Relaxed structures: Pnma MoO3(100) on P63/mmc Zr2N2S(0001)

5 cells of MoO3(100) on 6 of Zr2N2S(0001), with [010] along [11-20]; the film is strained by −2.0% and −3.8% in the plane and +3.2% along its normal. The learned potential PET-MAD placed the film on the substrate, for up to three pairs of terminations. DFT then relaxed up to 6 Å on each side of the interface, with the rest of the substrate held and the rest of the film rigid, and the same atoms of each slab alone.

The interface (30 Mo, 48 N, 90 O, 24 S and 48 Zr atoms), relaxed in r2SCAN+rVV10:
240
Lattice="3.6117 0 0 0 18.7671 0 0 0 60.48" pbc="T T F"
N 1.808 1.052 6.999
N 0.002 4.18 6.999
N 1.808 7.308 6.999
N 0.002 10.436 6.999
N 1.808 13.564 6.999
N 0.002 16.692 6.999
Zr 0.002 2.092 7.538
Zr 1.808 5.22 7.538
Zr 0.002 8.348 7.538
Zr 1.808 11.476 7.538
Zr 0.002 14.604 7.538
Zr 1.808 17.732 7.538
S 0 0.002 9.411
S 1.806 3.13 9.411
S 0 6.258 9.411
S 1.806 9.386 9.411
S 0 12.514 9.411
S 1.806 15.642 9.411
Zr 3.609 2.085 11.307
Zr 1.803 5.213 11.307
Zr 3.609 8.341 11.307
Zr 1.803 11.469 11.307
Zr 3.609 14.597 11.307
Zr 1.803 17.725 11.307
N 1.806 1.043 11.743
N 0 4.17 11.743
N 1.806 7.298 11.743
N 0 10.426 11.743
N 1.806 13.554 11.743
N 0 16.682 11.743
N 0 2.085 13.484
N 1.806 5.213 13.484
N 0 8.341 13.484
N 1.806 11.469 13.484
N 0 14.597 13.484
N 1.806 17.724 13.484
Zr 1.806 1.043 13.929
Zr 0 4.17 13.929
Zr 1.806 7.298 13.929
Zr 0 10.426 13.929
Zr 1.806 13.554 13.929
Zr 0 16.682 13.929
S 0 0 15.824
S 1.806 3.128 15.824
S 0 6.256 15.824
S 1.806 9.383 15.824
S 0 12.511 15.824
S 1.806 15.639 15.824
Zr 1.806 1.043 17.719
Zr 0 4.17 17.719
Zr 1.806 7.298 17.719
Zr 0 10.426 17.719
Zr 1.806 13.554 17.719
Zr 0 16.682 17.719
N 0 2.085 18.164
N 1.806 5.213 18.164
N 0 8.341 18.164
N 1.806 11.469 18.164
N 0 14.597 18.164
N 1.806 17.724 18.164
N 1.806 1.043 19.905
N 0 4.17 19.905
N 1.806 7.298 19.905
N 0 10.426 19.905
N 1.806 13.554 19.905
N 0 16.682 19.905
Zr 0 2.085 20.35
Zr 1.806 5.213 20.35
Zr 0 8.341 20.35
Zr 1.806 11.469 20.35
Zr 0 14.597 20.35
Zr 1.806 17.724 20.35
S 0 0 22.245
S 1.806 3.128 22.245
S 0 6.256 22.245
S 1.806 9.383 22.245
S 0 12.511 22.245
S 1.806 15.639 22.245
Zr 0 2.085 24.14
Zr 1.806 5.213 24.14
Zr 0 8.341 24.14
Zr 1.806 11.469 24.14
Zr 0 14.597 24.14
Zr 1.806 17.724 24.14
N 1.806 1.043 24.585
N 0 4.17 24.585
N 1.806 7.298 24.585
N 0 10.426 24.585
N 1.806 13.554 24.585
N 0 16.682 24.585
N 3.608 2.095 26.3
N 1.801 5.224 26.317
N 0.001 8.341 26.33
N 1.809 11.462 26.325
N 0.003 14.585 26.312
N 1.806 17.719 26.297
Zr 1.803 1.045 26.749
Zr 3.604 4.181 26.787
Zr 1.809 7.301 26.813
Zr 0.002 10.424 26.812
Zr 1.81 13.546 26.801
Zr 0 16.671 26.77
S 3.598 18.753 28.543
S 1.786 3.128 28.607
S 1.823 15.651 28.619
S 3.596 6.233 28.68
S 1.832 9.382 28.689
S 0.009 12.529 28.666
Zr 1.78 1.014 30.369
Zr 3.594 16.759 30.546
Zr 3.508 4.071 30.633
Zr 1.884 13.635 30.65
Zr 1.888 7.234 30.694
Zr 0.015 10.45 30.667
N 3.604 1.95 30.907
N 1.752 17.779 30.873
N 1.672 5.105 31.02
N 0.14 8.319 31.038
N 1.776 11.544 31.017
N 0.113 14.71 30.963
O 3.353 17.59 32.843
O 3.035 3.343 32.876
O 2.52 6.782 32.935
O 3.314 10.449 32.906
O 2.206 14.037 32.917
O 2.942 1.028 34.42
Mo 2.936 2.997 34.536
Mo 3.091 17.938 34.485
Mo 2.714 6.708 34.63
Mo 3.079 10.45 34.602
Mo 2.562 14.178 34.589
O 2.857 8.639 34.839
O 2.859 12.323 34.819
O 2.85 15.998 34.772
O 2.856 4.888 34.9
O 1.118 2.899 35.084
O 1.195 17.962 35.127
O 0.965 6.78 35.202
O 1.169 10.505 35.224
O 0.892 14.178 35.26
O 2.9 2.937 36.966
O 2.835 6.705 37.024
O 2.922 10.455 37.033
O 2.806 14.21 37.043
O 2.929 17.99 36.982
O 1.104 1.129 37.338
O 1.067 4.866 37.335
O 1.06 16.153 37.349
O 1.065 8.63 37.361
O 1.061 12.391 37.369
Mo 1.091 3.096 37.637
Mo 1.028 6.867 37.642
Mo 1.122 10.628 37.644
Mo 0.997 14.376 37.643
Mo 1.121 18.116 37.636
O 1.071 3.039 39.305
O 1.071 6.792 39.305
O 1.071 10.546 39.305
O 1.071 14.299 39.305
O 1.071 18.052 39.305
O 2.878 1.161 39.939
O 2.878 4.914 39.939
O 2.878 8.668 39.939
O 2.878 12.421 39.939
O 2.878 16.174 39.939
Mo 2.878 1.239 41.61
Mo 2.878 4.992 41.61
Mo 2.878 8.745 41.61
Mo 2.878 12.499 41.61
Mo 2.878 16.252 41.61
O 2.879 2.969 41.915
O 2.879 6.722 41.915
O 2.879 10.476 41.915
O 2.879 14.229 41.915
O 2.879 17.982 41.915
O 1.073 1.002 42.186
O 1.073 4.755 42.186
O 1.073 8.509 42.186
O 1.073 12.262 42.186
O 1.073 16.016 42.186
O 2.873 1.044 44.078
O 2.873 4.798 44.078
O 2.873 8.551 44.078
O 2.873 12.305 44.078
O 2.873 16.058 44.078
O 1.067 2.83 44.353
O 1.067 6.583 44.353
O 1.067 10.336 44.353
O 1.067 14.09 44.353
O 1.067 17.843 44.353
Mo 1.068 0.805 44.654
Mo 1.068 4.559 44.654
Mo 1.068 8.312 44.654
Mo 1.068 12.066 44.654
Mo 1.068 15.819 44.654
O 1.069 0.887 46.325
O 1.069 4.641 46.325
O 1.069 8.394 46.325
O 1.069 12.147 46.325
O 1.069 15.901 46.325
O 2.873 2.763 46.974
O 2.873 6.516 46.974
O 2.873 10.27 46.974
O 2.873 14.023 46.974
O 2.873 17.776 46.974
Mo 2.87 2.683 48.642
Mo 2.87 6.436 48.642
Mo 2.87 10.189 48.642
Mo 2.87 13.943 48.642
Mo 2.87 17.696 48.642
O 2.862 0.946 48.949
O 2.862 4.7 48.949
O 2.862 8.453 48.949
O 2.862 12.206 48.949
O 2.862 15.96 48.949
O 1.059 2.914 49.213
O 1.059 6.668 49.213
O 1.059 10.421 49.213
O 1.059 14.174 49.213
O 1.059 17.928 49.213
O 2.864 2.858 51.133
O 2.864 6.611 51.133
O 2.864 10.365 51.133
O 2.864 14.118 51.133
O 2.864 17.872 51.133
O 1.058 1.069 51.421
O 1.058 4.823 51.421
O 1.058 8.576 51.421
O 1.058 12.33 51.421
O 1.058 16.083 51.421
Mo 1.059 3.077 51.721
Mo 1.059 6.83 51.721
Mo 1.059 10.584 51.721
Mo 1.059 14.337 51.721
Mo 1.059 18.091 51.721
O 1.06 2.994 53.383
O 1.06 6.747 53.383
O 1.06 10.5 53.383
O 1.06 14.254 53.383
O 1.06 18.007 53.383

The strained slab of Pnma MoO3(100) alone (30 Mo and 90 O atoms), relaxed in r2SCAN+rVV10:
120
Lattice="3.6117 0 0 0 18.7671 0 0 0 33.6" pbc="T T F"
O 2.838 2.88 6.602
O 2.837 6.634 6.602
O 2.837 10.386 6.602
O 2.837 14.14 6.602
O 2.836 17.893 6.602
Mo 2.838 2.796 8.264
Mo 2.837 6.549 8.264
Mo 2.837 10.303 8.264
Mo 2.836 14.056 8.264
Mo 2.835 17.809 8.264
O 2.839 1.054 8.574
O 2.84 4.808 8.572
O 2.839 8.561 8.574
O 2.838 12.314 8.572
O 2.838 16.068 8.574
O 1.032 3.032 8.843
O 1.033 6.786 8.843
O 1.032 10.539 8.843
O 1.031 14.293 8.844
O 1.031 18.046 8.844
O 2.845 2.961 10.772
O 2.845 6.715 10.772
O 2.845 10.468 10.772
O 2.846 14.222 10.772
O 2.846 17.975 10.772
O 1.038 1.188 11.035
O 1.038 4.941 11.035
O 1.038 8.695 11.035
O 1.038 12.448 11.035
O 1.038 16.201 11.035
Mo 1.041 3.204 11.348
Mo 1.04 6.957 11.348
Mo 1.041 10.711 11.348
Mo 1.041 14.464 11.348
Mo 1.041 18.218 11.348
O 1.04 3.117 13.014
O 1.04 6.871 13.014
O 1.04 10.624 13.014
O 1.04 14.378 13.014
O 1.04 18.131 13.014
O 2.847 1.239 13.648
O 2.847 4.993 13.648
O 2.847 8.746 13.648
O 2.847 12.5 13.648
O 2.847 16.253 13.648
Mo 2.848 1.317 15.319
Mo 2.848 5.071 15.319
Mo 2.848 8.824 15.319
Mo 2.848 12.577 15.319
Mo 2.848 16.331 15.319
O 2.848 3.047 15.624
O 2.848 6.801 15.624
O 2.848 10.554 15.624
O 2.848 14.307 15.624
O 2.848 18.061 15.624
O 1.043 1.081 15.895
O 1.043 4.834 15.895
O 1.043 8.588 15.895
O 1.043 12.341 15.895
O 1.043 16.094 15.895
O 2.842 1.123 17.788
O 2.842 4.876 17.788
O 2.842 8.63 17.788
O 2.842 12.383 17.788
O 2.842 16.137 17.788
O 1.036 2.908 18.062
O 1.036 6.662 18.062
O 1.036 10.415 18.062
O 1.036 14.168 18.062
O 1.036 17.922 18.062
Mo 1.037 0.884 18.363
Mo 1.037 4.638 18.363
Mo 1.037 8.391 18.363
Mo 1.037 12.144 18.363
Mo 1.037 15.898 18.363
O 1.039 0.966 20.035
O 1.039 4.719 20.035
O 1.039 8.473 20.035
O 1.039 12.226 20.035
O 1.039 15.979 20.035
O 2.842 2.841 20.683
O 2.842 6.595 20.683
O 2.842 10.348 20.683
O 2.842 14.101 20.683
O 2.842 17.855 20.683
Mo 2.839 2.761 22.351
Mo 2.839 6.515 22.351
Mo 2.839 10.268 22.351
Mo 2.839 14.021 22.351
Mo 2.839 17.775 22.351
O 2.831 1.025 22.658
O 2.831 4.778 22.658
O 2.831 8.532 22.658
O 2.831 12.285 22.658
O 2.831 16.038 22.658
O 1.028 2.993 22.922
O 1.028 6.746 22.922
O 1.028 10.499 22.922
O 1.028 14.253 22.922
O 1.028 18.006 22.922
O 2.834 2.936 24.842
O 2.834 6.69 24.842
O 2.834 10.443 24.842
O 2.834 14.197 24.842
O 2.834 17.95 24.842
O 1.028 1.148 25.13
O 1.028 4.901 25.13
O 1.028 8.655 25.13
O 1.028 12.408 25.13
O 1.028 16.162 25.13
Mo 1.028 3.156 25.43
Mo 1.028 6.909 25.43
Mo 1.028 10.662 25.43
Mo 1.028 14.416 25.43
Mo 1.028 18.169 25.43
O 1.029 3.072 27.092
O 1.029 6.826 27.092
O 1.029 10.579 27.092
O 1.029 14.332 27.092
O 1.029 18.086 27.092
